Relaxed structures from a DFT study of these cases:
- an O vacancy with added 2 H near the interface of nitrided SiO2 on the polar faces of 4H-SiC
- an O vacancy near the interface of nitrided SiO2 on the polar faces of 4H-SiC

They can include metastable forms and reference structures, such as a clean host or a free molecule. Learned potentials proposed many of the starting structures, and made any amorphous part.

A periodic cell (C83H5N13O61Si122, charge +3, net moment 1 μB), relaxed in HSE06:
284
Lattice="11.0972 0 0 -0.4268 11.089 0 -0.4669 -0.38 26.8402" pbc="T T T"
C 7.984 0.674 0.56
C 2.031 2.05 0.727
C 3.287 7.282 0.705
C 0.206 7.932 0.699
C 10.124 2.924 0.814
C 6.336 6.514 0.753
N 5.006 1.365 0.947
C 1.209 5.047 0.878
N 8.374 8.774 0.907
N 5.404 9.553 0.89
N 10.544 10.958 0.911
N 7.099 3.594 0.98
N 4.194 4.274 0.985
N 9.249 5.813 1.026
N 2.451 10.238 0.957
Si 9.732 1.117 1.327
Si 5.025 7.844 1.309
Si 10.046 9.274 1.315
Si 7.1 9.984 1.284
Si 1.579 0.311 1.376
Si 6.676 1.892 1.373
Si 3.762 2.58 1.383
Si 0.764 3.321 1.442
Si 5.843 4.768 1.44
Si 2.944 5.505 1.438
Si 8.047 7.065 1.42
Si 1.992 8.539 1.35
Si 4.139 10.746 1.386
Si 8.775 4.127 1.452
Si -0.161 6.238 1.489
C 9.684 1.121 3.227
C 4.994 7.763 3.217
C 1.994 8.486 3.244
C 10.128 9.228 3.224
C 7.13 10.017 3.204
C 1.58 0.368 3.263
C 6.714 1.845 3.258
C 3.715 2.582 3.275
C 0.747 3.322 3.306
C 8.833 4.076 3.316
C 5.86 4.82 3.308
C 2.884 5.554 3.306
C -0.118 6.276 3.337
C 7.979 7.046 3.293
C 4.144 10.722 3.269
Si 6.278 0.129 3.89
Si 3.289 0.859 3.901
Si 0.302 1.593 3.893
Si 8.41 2.342 3.899
Si 5.43 3.081 3.904
Si 2.456 3.819 3.92
Si 10.55 4.55 3.932
Si 7.559 5.319 3.929
Si 4.586 6.052 3.912
Si 1.593 6.776 3.917
Si 9.691 7.528 3.914
Si 6.7 8.286 3.872
Si 3.711 8.995 3.875
Si 0.725 9.728 3.882
Si 8.841 10.474 3.856
C 6.281 0.128 5.793
C 3.295 0.863 5.797
C 0.305 1.597 5.787
C 8.417 2.341 5.794
C 5.438 3.084 5.796
C 2.452 3.824 5.806
C 10.554 4.558 5.813
C 7.562 5.315 5.813
C 4.585 6.053 5.802
C 1.593 6.781 5.809
C 9.692 7.528 5.803
C 6.7 8.273 5.782
C 3.716 8.994 5.784
C 0.732 9.726 5.782
C 8.841 10.47 5.765
Si 1.587 0.36 6.396
Si 9.695 1.1 6.391
Si 6.712 1.85 6.413
Si 3.733 2.59 6.407
Si 0.741 3.325 6.406
Si 8.838 4.075 6.403
Si 5.857 4.814 6.418
Si 2.881 5.553 6.412
Si -0.123 6.295 6.407
Si 7.984 7.041 6.416
Si 5 7.774 6.416
Si 2.013 8.504 6.42
Si 10.123 9.248 6.409
Si 7.134 9.988 6.405
Si 4.146 10.718 6.41
C 1.594 0.356 8.285
C 9.698 1.097 8.281
C 6.713 1.854 8.315
C 3.741 2.595 8.295
C 0.744 3.328 8.298
C 8.834 4.082 8.286
C 5.855 4.813 8.317
C 2.886 5.554 8.298
C -0.126 6.301 8.293
C 7.989 7.037 8.32
C 5.001 7.77 8.316
C 2.014 8.503 8.326
C 10.127 9.252 8.313
C 7.135 9.985 8.309
C 4.148 10.717 8.318
Si -0.106 -0.113 8.921
Si 7.994 0.619 8.921
Si 5.003 1.356 8.927
Si 2.043 2.07 8.879
Si 10.102 2.833 8.854
Si 7.138 3.586 8.922
Si 4.151 4.319 8.937
Si 1.172 5.089 8.88
Si 9.276 5.797 8.922
Si 6.28 6.539 8.934
Si 3.297 7.271 8.946
Si 0.303 8.013 8.942
Si 8.421 8.763 8.933
Si 5.429 9.487 8.94
Si 2.44 10.226 8.948
C 2.055 2.062 10.749
C 10.095 2.834 10.718
C 1.175 5.101 10.749
C -0.094 -0.102 10.841
C 7.998 0.625 10.836
C 4.997 1.356 10.84
C 7.147 3.591 10.838
C 9.282 5.795 10.845
C 6.287 6.538 10.843
C 8.427 8.771 10.844
C 4.154 4.321 10.859
C 3.293 7.263 10.862
C 0.294 8.01 10.861
C 5.428 9.477 10.855
C 2.437 10.222 10.873
Si 0.746 3.331 11.134
Si 9.723 1.141 11.395
Si 6.704 1.863 11.403
Si 8.874 4.059 11.411
Si 8 7.04 11.424
Si 7.131 9.99 11.447
Si 1.607 0.391 11.49
Si 3.711 2.594 11.45
Si 5.867 4.819 11.454
Si 2.852 5.537 11.473
Si -0.104 6.27 11.475
Si 4.996 7.745 11.48
Si 2.002 8.486 11.476
Si 10.136 9.274 11.455
Si 4.153 10.715 11.458
C 0.742 3.325 12.865
C 9.756 1.163 13.327
C 6.664 1.869 13.308
C 8.014 7.044 13.318
C 3.694 2.608 13.376
C 8.908 4.042 13.41
C 5.903 4.827 13.4
C 2.829 5.497 13.42
C -0.116 6.244 13.446
C 4.984 7.713 13.414
C 1.99 8.475 13.371
C 10.139 9.307 13.374
C 7.135 10.002 13.36
C 4.156 10.702 13.372
C 1.612 0.415 13.495
Si 8.398 2.315 13.804
Si 6.271 0.14 13.944
Si 0.392 1.839 13.89
Si 2.221 3.736 13.875
Si -0.344 4.379 13.901
Si 7.646 5.325 13.857
Si 9.706 7.579 13.927
Si 3.701 8.969 13.931
Si 8.841 10.543 13.911
Si 3.354 0.882 14.009
Si 5.408 3.126 13.973
Si 4.539 5.967 14.035
Si 6.706 8.254 13.972
Si 0.751 9.739 14.046
Si 1.58 6.73 14.076
C 0.749 3.298 15.187
H 6.723 8.239 15.457
O 3.694 0.966 15.639
O 7.933 5.473 15.621
N 9.521 7.818 15.642
O 3.533 8.915 15.563
O 8.644 10.847 15.56
N 6.381 0.47 15.725
O 4.518 5.668 15.689
N 5.408 3.116 15.753
N 0.788 9.428 15.792
N 1.651 6.792 15.867
Si 8.005 0.875 16.034
Si 5.083 1.486 16.306
H 0.739 3.266 16.276
H 7.212 5.247 16.292
Si 2.166 8.434 16.28
Si 9.08 6.433 16.493
Si 4.963 4.488 16.709
O 10.361 5.457 16.705
Si -0.559 8.801 16.654
Si 0.643 6.262 17.18
O 8.42 1.647 17.364
O 6.243 5.2 17.522
O 8.191 6.849 17.743
O -0.011 7.671 17.695
O 9.831 9.745 17.738
O 2.548 8.452 17.831
O 4.961 1.546 17.922
O 3.99 3.96 17.906
H 7.82 1.916 18.065
Si 6.872 6.357 18.527
O 1.164 5.666 18.61
O 0.269 0.723 18.8
Si 4.031 2.579 18.794
O 5.887 7.611 18.78
O 2.551 1.981 18.987
Si 9.996 10.535 19.118
Si 2.364 8.851 19.369
O 2.019 10.428 19.419
O 8.899 -0.243 19.477
Si 1.693 0.769 19.582
O 5.942 10.237 19.659
O 7.43 5.729 19.881
Si 5.395 8.695 19.881
Si 0.647 6.36 20.032
O 10.109 6.175 20.063
O 1.3 7.859 20.076
O 3.818 8.676 20.052
O 4.67 2.772 20.247
Si 7.568 0.031 20.258
O 7.433 1.637 20.27
O -0.498 9.88 20.504
Si 8.797 5.505 20.741
O 8.91 3.875 20.86
O 1.32 0.894 21.166
O 6.074 8.296 21.29
Si 7.893 2.756 21.406
O 1.149 5.668 21.399
Si 5.119 2.624 21.79
Si 0.134 10.681 21.796
O 6.526 3.432 21.924
O 7.445 10.531 21.875
O 5.503 1.095 22.219
O 8.553 6.158 22.177
O 8.624 1.863 22.541
Si 6.543 9.168 22.541
O 10.391 -0.037 22.723
O 3.963 3.091 22.77
O 1.172 9.926 22.768
Si 8.897 0.36 23.005
Si 1.269 5.775 23.013
O 5.378 9.871 23.339
O 7.565 8.301 23.358
O 1.839 4.369 23.523
Si 7.781 6.685 23.479
O 2.304 6.926 23.454
Si 5.245 0.281 23.608
O 6.39 5.891 23.635
O 3.673 0.195 23.776
O -0.123 6.078 23.755
Si 3.186 3.686 24.056
Si 1.973 10.364 24.127
O 8.361 -0.112 24.431
O 4.229 4.729 24.713
O 4.551 7.383 24.653
Si 5.286 5.944 24.816
O 8.648 6.571 24.799
Si 2.951 7.541 24.795
O 6.043 0.914 24.872
O 2.5 9.07 24.896
O 1.487 0.172 25.088
O 2.667 2.56 25.088
Si 10.114 6.029 25.13
O -0.034 2.189 25.215
O 8.329 2.238 25.319
O 9.902 4.45 25.469
Si 7.537 0.821 25.551
Si 1.437 1.676 25.699
Si 9.737 2.887 25.846
O 2.55 6.721 26.134
O -0.295 7.115 26.147
O 6.095 5.928 26.198
H 0.781 4.674 26.628

A periodic cell (C83H5N13O61Si122, charge +2), relaxed in HSE06:
284
Lattice="11.0972 0 0 -0.4268 11.089 0 -0.4669 -0.38 26.8402" pbc="T T T"
C 7.993 0.695 0.553
C 2.035 2.055 0.726
C 3.291 7.287 0.698
C 0.209 7.938 0.69
C 10.135 2.932 0.815
C 6.341 6.511 0.758
N 5.01 1.372 0.947
C 1.219 5.052 0.884
N 8.378 8.781 0.908
N 5.409 9.562 0.889
N 10.548 10.964 0.919
N 7.1 3.603 0.994
N 4.198 4.279 0.996
N 9.252 5.817 1.03
N 2.453 10.243 0.962
Si 9.734 1.128 1.316
Si 5.03 7.848 1.289
Si 1.994 8.544 1.338
Si 10.05 9.281 1.304
Si 7.108 10.003 1.261
Si 1.581 0.319 1.366
Si 6.687 1.896 1.358
Si 3.763 2.583 1.373
Si 0.77 3.325 1.435
Si 8.781 4.129 1.442
Si 5.846 4.773 1.446
Si 2.95 5.511 1.434
Si 8.051 7.07 1.411
Si 4.142 10.753 1.372
Si -0.157 6.242 1.477
C 9.686 1.128 3.226
C 4.994 7.767 3.208
C 1.992 8.492 3.241
C 10.128 9.233 3.224
C 7.132 10.024 3.195
C 1.579 0.375 3.262
C 6.713 1.851 3.255
C 3.713 2.587 3.273
C 0.748 3.328 3.308
C 8.835 4.081 3.314
C 5.858 4.823 3.317
C 2.883 5.559 3.307
C -0.118 6.281 3.333
C 7.981 7.05 3.291
C 4.142 10.729 3.262
Si 8.84 10.482 3.845
Si 6.277 0.134 3.874
Si 3.287 0.865 3.892
Si 0.301 1.599 3.887
Si 8.41 2.346 3.889
Si 5.426 3.083 3.898
Si 2.455 3.824 3.916
Si 10.55 4.554 3.926
Si 7.561 5.322 3.922
Si 4.583 6.058 3.905
Si 1.592 6.782 3.908
Si 9.693 7.532 3.906
Si 6.7 8.293 3.854
Si 3.71 9 3.859
Si 0.724 9.736 3.873
C 6.274 0.131 5.779
C 3.288 0.869 5.794
C 0.3 1.604 5.79
C 8.413 2.345 5.79
C 5.426 3.087 5.795
C 2.445 3.83 5.81
C 10.55 4.562 5.815
C 7.561 5.316 5.811
C 4.575 6.057 5.8
C 1.587 6.787 5.805
C 9.692 7.53 5.801
C 6.695 8.276 5.767
C 3.71 8.998 5.772
C 0.728 9.738 5.781
C 8.838 10.478 5.761
Si 1.582 0.372 6.395
Si 9.69 1.109 6.389
Si 6.704 1.852 6.393
Si 3.721 2.593 6.406
Si 0.735 3.33 6.405
Si 8.836 4.074 6.402
Si 5.851 4.818 6.401
Si 2.869 5.559 6.409
Si -0.123 6.296 6.405
Si 7.979 7.045 6.4
Si 4.995 7.78 6.396
Si 2.007 8.512 6.404
Si 10.118 9.255 6.397
Si 7.128 9.992 6.386
Si 4.14 10.722 6.392
C 1.583 0.374 8.298
C 9.691 1.108 8.289
C 6.701 1.856 8.288
C 3.719 2.596 8.309
C 0.734 3.333 8.308
C 8.833 4.077 8.294
C 5.846 4.819 8.296
C 2.863 5.557 8.311
C -0.125 6.298 8.301
C 7.98 7.043 8.3
C 4.991 7.774 8.296
C 2.002 8.513 8.313
C 10.12 9.257 8.3
C 7.125 9.989 8.287
C 4.136 10.72 8.3
Si -0.119 -0.112 8.918
Si 7.978 0.623 8.901
Si 4.999 1.355 8.903
Si 2.014 2.091 8.908
Si 10.11 2.837 8.882
Si 7.122 3.583 8.9
Si 4.147 4.327 8.915
Si 1.153 5.07 8.908
Si 9.264 5.807 8.906
Si 6.271 6.545 8.914
Si 3.287 7.286 8.92
Si 0.291 8.02 8.93
Si 8.411 8.77 8.912
Si 5.418 9.491 8.917
Si 2.428 10.234 8.932
C -0.113 -0.102 10.833
C 7.973 0.626 10.799
C 5.002 1.347 10.807
C 2.015 2.093 10.829
C 10.104 2.836 10.778
C 7.12 3.586 10.795
C 4.15 4.331 10.835
C 1.151 5.068 10.828
C 9.267 5.806 10.808
C 6.273 6.545 10.817
C 3.279 7.29 10.834
C 0.278 8.016 10.849
C 8.412 8.781 10.812
C 5.408 9.48 10.824
C 2.418 10.228 10.854
Si 0.703 3.325 11.317
Si 9.677 1.114 11.392
Si 6.704 1.865 11.415
Si 3.745 2.584 11.378
Si 8.829 4.076 11.37
Si 5.874 4.826 11.444
Si 2.865 5.577 11.406
Si 7.987 7.054 11.4
Si 7.111 9.992 11.418
Si 4.136 10.714 11.436
Si 1.585 0.373 11.484
Si -0.139 6.292 11.464
Si 4.991 7.755 11.463
Si 1.978 8.497 11.466
Si 10.11 9.275 11.455
C 0.831 3.345 13.226
C 8.843 4.058 13.244
C 9.673 1.135 13.279
C 6.7 1.868 13.294
C 3.793 2.589 13.32
C 8 7.067 13.266
C 7.094 10 13.304
C 4.128 10.711 13.322
C 5.92 4.837 13.363
C 2.885 5.577 13.384
C -0.142 6.278 13.437
C 4.973 7.732 13.388
C 1.966 8.471 13.354
C 10.106 9.321 13.367
C 1.599 0.388 13.501
Si 2.543 3.834 13.518
Si 0.248 1.614 13.849
Si 10.506 4.52 13.844
Si 6.257 0.15 13.922
Si 8.399 2.362 13.919
Si 7.657 5.354 13.881
Si 6.697 8.261 13.923
Si 3.683 8.983 13.914
Si 8.764 10.531 13.927
Si 3.353 0.878 13.998
Si 5.508 3.13 13.986
Si 4.614 5.992 14.044
Si 9.652 7.614 13.952
Si 1.563 6.748 14.088
Si 0.715 9.704 14.069
C 0.26 3.191 14.819
H 8.441 2.418 15.394
H 6.714 8.229 15.399
O 8.024 5.426 15.48
O 3.484 8.946 15.532
O 8.538 10.743 15.538
O 3.662 1.046 15.597
H 1.014 3.4 15.582
N 6.257 0.322 15.651
N 5.459 3.096 15.729
O 4.566 5.645 15.66
N 9.498 7.786 15.657
N 1.652 6.785 15.848
N 0.74 9.409 15.8
Si 5.113 1.462 16.285
Si 2.143 8.435 16.294
Si 9.015 6.313 16.415
Si 7.201 10.813 16.516
O 10.405 5.441 16.63
Si 5.057 4.486 16.726
Si -0.622 8.781 16.696
H 6.988 9.464 17.03
Si 0.627 6.261 17.186
O 7.807 0.777 17.724
O 6.149 5.196 17.681
O 8.247 6.742 17.727
O 0.027 7.681 17.698
O 3.954 3.901 17.791
O 2.591 8.418 17.811
O 9.773 9.707 17.81
O 4.937 1.507 17.887
Si 6.905 6.348 18.535
O 1.162 5.656 18.599
Si 4.025 2.571 18.746
O 6.009 7.682 18.712
O 0.325 0.644 18.78
O 2.544 1.968 18.917
Si 10.034 10.497 19.209
Si 7.618 0.397 19.295
Si 2.484 8.844 19.361
O 6.037 10.337 19.408
O 2.107 10.412 19.364
Si 1.751 0.731 19.552
O 9.029 -0.197 19.757
Si 5.557 8.82 19.785
O 7.471 5.786 19.92
Si 0.693 6.367 20.04
O 3.962 8.736 19.976
O 7.433 1.772 20.1
O 10.157 6.205 20.113
O 1.432 7.83 20.066
O 4.634 2.789 20.207
O -0.36 9.836 20.542
Si 8.826 5.513 20.768
O 8.949 3.891 20.882
O 1.434 0.877 21.14
O 6.222 8.415 21.185
Si 7.922 2.718 21.338
O 1.206 5.66 21.398
Si 5.134 2.62 21.74
Si 0.22 10.701 21.82
O 6.547 3.399 21.874
O 7.637 10.393 22.138
O 5.458 1.087 22.163
O 8.575 6.15 22.216
O 8.622 1.823 22.488
Si 6.631 9.198 22.524
O 10.534 0.083 22.75
O 3.989 3.125 22.739
O 1.268 9.936 22.787
Si 8.974 0.323 22.989
Si 1.304 5.773 23.008
O 5.348 9.828 23.26
Si 5.297 0.247 23.54
O 1.844 4.361 23.536
Si 7.742 6.608 23.504
O 2.349 6.913 23.456
O 7.36 8.162 23.477
O 6.41 5.707 23.68
O -0.086 6.108 23.748
O 3.736 0.219 23.862
Si 3.196 3.659 24.033
Si 2.046 10.364 24.151
O 8.617 0.009 24.552
O 4.591 7.315 24.695
O 6.146 0.876 24.79
O 4.208 4.678 24.773
Si 5.3 5.862 24.831
O 8.651 6.518 24.814
Si 2.997 7.525 24.793
O 2.568 9.057 24.917
O 1.526 0.137 25.128
O 2.661 2.538 25.071
Si 10.138 6.04 25.107
O -0.039 2.161 25.227
O 8.289 2.357 25.362
Si 7.611 0.862 25.509
O 9.994 4.465 25.492
Si 1.44 1.655 25.682
Si 9.748 2.906 25.834
O 2.542 6.72 26.137
O -0.289 7.131 26.142
O 6.113 5.863 26.223
H 0.79 4.677 26.635

A periodic cell (C83H5N13O61Si122, charge +1, net moment 1 μB), relaxed in HSE06:
284
Lattice="11.0972 0 0 -0.4268 11.089 0 -0.4669 -0.38 26.8402" pbc="T T T"
C 7.992 0.691 0.55
C 2.034 2.05 0.722
C 3.289 7.282 0.697
C 0.206 7.934 0.687
C 10.133 2.928 0.811
C 6.339 6.506 0.754
N 5.009 1.366 0.941
C 1.217 5.048 0.877
N 8.376 8.776 0.902
N 5.407 9.556 0.883
N 10.546 10.959 0.912
N 7.098 3.597 0.987
N 4.196 4.273 0.989
N 9.25 5.812 1.023
N 2.451 10.238 0.956
Si 9.733 1.123 1.315
Si 5.028 7.844 1.289
Si 1.992 8.539 1.338
Si 10.048 9.276 1.303
Si 7.106 9.997 1.26
Si 1.579 0.313 1.365
Si 6.684 1.891 1.357
Si 3.762 2.578 1.372
Si 0.769 3.32 1.433
Si 8.778 4.124 1.44
Si 5.844 4.767 1.443
Si 2.948 5.506 1.431
Si 8.048 7.065 1.409
Si 4.14 10.747 1.371
Si -0.159 6.238 1.474
C 9.685 1.122 3.22
C 6.711 1.845 3.249
C 4.993 7.762 3.203
C 1.991 8.486 3.235
C 10.127 9.228 3.217
C 7.13 10.019 3.189
C 1.579 0.368 3.256
C 3.713 2.58 3.268
C 0.747 3.322 3.301
C 8.833 4.076 3.308
C 5.856 4.817 3.311
C 2.882 5.553 3.3
C -0.12 6.276 3.326
C 7.979 7.046 3.285
C 4.141 10.722 3.257
Si 8.838 10.476 3.844
Si 6.277 0.128 3.874
Si 3.286 0.859 3.892
Si 0.301 1.593 3.886
Si 8.408 2.341 3.888
Si 5.426 3.077 3.897
Si 2.454 3.818 3.914
Si 10.549 4.549 3.923
Si 7.558 5.316 3.92
Si 4.582 6.052 3.903
Si 1.591 6.775 3.906
Si 9.69 7.527 3.904
Si 6.698 8.288 3.856
Si 3.709 8.994 3.86
Si 0.723 9.729 3.873
C 6.274 0.124 5.775
C 3.288 0.862 5.789
C 0.3 1.597 5.782
C 8.412 2.338 5.783
C 5.428 3.079 5.79
C 2.446 3.822 5.8
C 10.549 4.556 5.805
C 7.557 5.311 5.803
C 4.575 6.051 5.792
C 1.587 6.779 5.796
C 9.689 7.525 5.793
C 6.692 8.272 5.766
C 3.709 8.991 5.767
C 0.727 9.728 5.774
C 8.836 10.471 5.753
Si 1.581 0.362 6.395
Si 9.69 1.1 6.385
Si 6.705 1.844 6.397
Si 3.722 2.587 6.407
Si 0.736 3.324 6.404
Si 8.834 4.07 6.396
Si 5.847 4.813 6.403
Si 2.871 5.551 6.409
Si -0.125 6.291 6.401
Si 7.976 7.04 6.4
Si 4.991 7.772 6.403
Si 2.008 8.501 6.407
Si 10.117 9.249 6.397
Si 7.127 9.988 6.39
Si 4.14 10.715 6.395
C 1.584 0.361 8.287
C 9.691 1.099 8.274
C 6.703 1.845 8.29
C 3.724 2.589 8.296
C 0.735 3.327 8.292
C 8.827 4.073 8.279
C 5.839 4.812 8.292
C 2.868 5.548 8.294
C -0.129 6.296 8.284
C 7.976 7.038 8.293
C 4.987 7.764 8.298
C 2.006 8.499 8.307
C 10.117 9.253 8.294
C 7.126 9.985 8.291
C 4.138 10.711 8.295
Si -0.118 -0.115 8.918
Si 7.989 0.618 8.909
Si 4.994 1.348 8.91
Si 2.021 2.079 8.904
Si 10.107 2.83 8.865
Si 7.115 3.579 8.892
Si 4.138 4.318 8.932
Si 1.159 5.073 8.899
Si 9.264 5.803 8.896
Si 6.268 6.535 8.918
Si 3.283 7.263 8.941
Si 0.292 8.017 8.925
Si 8.411 8.763 8.915
Si 5.418 9.48 8.923
Si 2.43 10.22 8.932
C 10.096 2.834 10.737
C -0.107 -0.106 10.836
C 7.995 0.624 10.825
C 4.989 1.34 10.809
C 2.024 2.075 10.789
C 7.109 3.58 10.783
C 4.139 4.318 10.842
C 1.152 5.083 10.78
C 9.264 5.808 10.793
C 6.27 6.532 10.817
C 0.277 8.022 10.829
C 8.414 8.772 10.811
C 5.415 9.465 10.825
C 2.426 10.209 10.838
C 3.271 7.248 10.853
Si 0.724 3.335 11.273
Si 8.826 4.076 11.324
Si 9.723 1.132 11.407
Si 6.687 1.854 11.377
Si 3.718 2.586 11.435
Si 5.851 4.815 11.45
Si -0.129 6.296 11.447
Si 7.981 7.044 11.402
Si 7.118 9.98 11.427
Si 4.138 10.698 11.434
Si 1.603 0.367 11.483
Si 2.839 5.521 11.496
Si 4.978 7.733 11.469
Si 1.982 8.478 11.465
Si 10.113 9.271 11.458
C 0.698 3.35 13.055
C 8.819 4.072 13.228
C 6.686 1.856 13.305
C 3.741 2.578 13.316
C 7.991 7.056 13.267
C 7.111 9.989 13.312
C 4.146 10.681 13.317
C 1.624 0.36 13.429
C 9.755 1.165 13.411
C 5.891 4.822 13.37
C -0.159 6.296 13.371
C 4.959 7.698 13.389
C 1.962 8.45 13.35
C 10.104 9.32 13.366
C 2.819 5.465 13.452
Si 8.406 2.359 13.571
Si 10.559 4.502 13.799
Si 6.259 0.113 13.922
Si 2.309 3.662 13.933
Si 7.626 5.348 13.887
Si 9.664 7.598 13.934
Si 6.685 8.239 13.922
Si 3.675 8.956 13.908
Si 3.361 0.862 13.975
Si 0.466 1.757 13.964
Si 5.432 3.123 13.976
Si 4.543 5.946 14.048
Si 0.727 9.713 14.042
Si 8.784 10.529 13.952
Si 1.546 6.707 14.08
H 10.59 4.206 15.235
C 1.429 2.678 15.343
H 6.709 8.219 15.398
O 8.03 5.417 15.482
O 3.478 8.903 15.528
N 6.279 0.316 15.647
O 3.691 0.957 15.587
N 9.528 7.771 15.649
O 8.539 10.716 15.566
N 5.446 3.072 15.73
O 4.568 5.635 15.679
N 0.746 9.429 15.787
N 1.591 6.78 15.859
Si 5.105 1.433 16.276
Si 2.124 8.421 16.287
H 1.517 2.589 16.42
Si 8.979 6.338 16.434
Si 7.198 10.785 16.524
Si 5.045 4.466 16.724
Si -0.61 8.796 16.68
O 10.31 5.491 16.87
H 6.97 9.445 17.055
Si 0.597 6.287 17.226
O 7.8 0.762 17.727
O 6.138 5.169 17.696
O 8.126 6.858 17.669
O 0.059 7.744 17.725
O 3.954 3.887 17.806
O 2.605 8.417 17.807
O 9.766 9.726 17.793
O 4.924 1.481 17.883
Si 6.855 6.363 18.52
O 1.187 5.691 18.627
Si 4.018 2.55 18.737
O 5.913 7.657 18.747
O 0.284 0.674 18.799
O 2.526 1.973 18.915
Si 10.016 10.498 19.198
Si 7.605 0.385 19.294
Si 2.461 8.857 19.346
O 2.062 10.421 19.328
O 6.019 10.333 19.419
Si 1.724 0.741 19.543
O 9.008 -0.222 19.763
Si 5.513 8.825 19.802
O 7.484 5.809 19.885
Si 0.697 6.389 20.05
O 3.921 8.787 20.011
O 7.43 1.766 20.097
O 10.159 6.223 20.123
O 1.424 7.855 20.092
O 4.624 2.753 20.206
O -0.374 9.84 20.535
Si 8.822 5.525 20.748
O 8.936 3.9 20.869
O 1.429 0.875 21.14
O 6.19 8.419 21.199
Si 7.916 2.722 21.326
O 1.205 5.667 21.404
Si 5.128 2.607 21.735
Si 0.21 10.699 21.811
O 6.538 3.396 21.865
O 7.618 10.399 22.14
O 5.462 1.08 22.174
O 8.559 6.15 22.203
O 8.62 1.83 22.479
Si 6.619 9.201 22.531
O 10.523 0.079 22.744
O 3.986 3.118 22.737
O 1.256 9.935 22.784
Si 8.964 0.328 22.982
Si 1.3 5.774 23.009
O 5.345 9.826 23.288
O 1.84 4.361 23.537
Si 7.736 6.607 23.494
O 2.346 6.913 23.459
O 7.361 8.164 23.474
Si 5.292 0.247 23.552
O 6.402 5.71 23.672
O -0.091 6.107 23.747
O 3.728 0.22 23.86
Si 3.193 3.656 24.029
Si 2.037 10.364 24.145
O 8.608 0.014 24.546
O 4.588 7.315 24.693
O 6.137 0.882 24.799
O 4.205 4.676 24.767
Si 5.296 5.861 24.828
O 8.644 6.51 24.804
Si 2.994 7.527 24.794
O 2.564 9.059 24.911
O 1.518 0.135 25.123
O 2.657 2.534 25.066
Si 10.131 6.037 25.105
O -0.041 2.16 25.223
O 8.286 2.357 25.359
Si 7.606 0.863 25.511
O 9.991 4.461 25.487
Si 1.436 1.653 25.681
Si 9.745 2.903 25.833
O 2.539 6.72 26.135
O -0.297 7.13 26.137
O 6.109 5.861 26.217
H 0.788 4.672 26.628
